Relaxed structures: R-3m PtCoO2(01-12) on Pn-3m Cu2O(110)

3 cells of PtCoO2(01-12) on 2 of Cu2O(110), with [01-1-1] along [1-10]; the film is strained by +0.4% and −2.6% in the plane and +1.2% along its normal. The learned potential PET-MAD placed the film on the substrate, for up to three pairs of terminations. DFT then relaxed up to 6 Å on each side of the interface, with the rest of the substrate held and the rest of the film rigid, and the same atoms of each slab alone.

The strained slab of R-3m PtCoO2(01-12) alone (15 Co, 30 O and 15 Pt atoms), relaxed in r2SCAN+rVV10:
60
Lattice="0 5.996 0 -8.4796 0 0 0 0 24" pbc="T T F"
O -7.338 4.619 6.705
O -4.511 4.619 6.704
O -1.685 4.619 6.704
Pt -7.338 0.478 7.314
Pt -4.511 0.478 7.314
Pt -1.685 0.478 7.314
Co -5.925 3.586 7.267
Co -3.098 3.586 7.267
Co -0.272 3.586 7.267
O -7.338 2.412 7.795
O -4.511 2.412 7.795
O -1.685 2.412 7.795
O -5.925 4.023 9.079
O -3.098 4.023 9.079
O -0.272 4.023 9.079
Co -7.338 2.914 9.614
Co -4.511 2.914 9.614
Co -1.685 2.914 9.614
Pt -5.924 5.91 9.644
Pt -3.098 5.91 9.644
Pt -0.271 5.91 9.644
O -5.925 1.807 10.188
O -3.098 1.807 10.188
O -0.271 1.807 10.188
O -7.337 3.447 11.443
O -4.511 3.447 11.443
O -1.684 3.447 11.443
Co -5.924 2.341 12
Co -3.098 2.341 12
Co -0.271 2.341 12
Pt -7.337 5.339 12.001
Pt -4.511 5.339 12.001
Pt -1.684 5.339 12.001
O -7.336 1.238 12.553
O -4.51 1.238 12.553
O -1.683 1.238 12.553
O -5.924 2.876 13.801
O -3.097 2.876 13.801
O -0.271 2.876 13.801
Pt -5.925 4.775 14.332
Pt -3.099 4.775 14.332
Pt -0.272 4.775 14.332
Co -7.337 1.78 14.374
Co -4.511 1.78 14.374
Co -1.684 1.78 14.374
O -5.923 0.676 14.914
O -3.097 0.676 14.914
O -0.27 0.676 14.914
O -7.335 2.303 16.199
O -4.509 2.303 16.199
O -1.682 2.303 16.199
Co -5.922 1.124 16.714
Co -3.095 1.124 16.714
Co -0.269 1.124 16.714
Pt -7.336 4.234 16.663
Pt -4.51 4.234 16.663
Pt -1.683 4.234 16.663
O -7.336 0.086 17.272
O -4.51 0.086 17.272
O -1.683 0.086 17.272
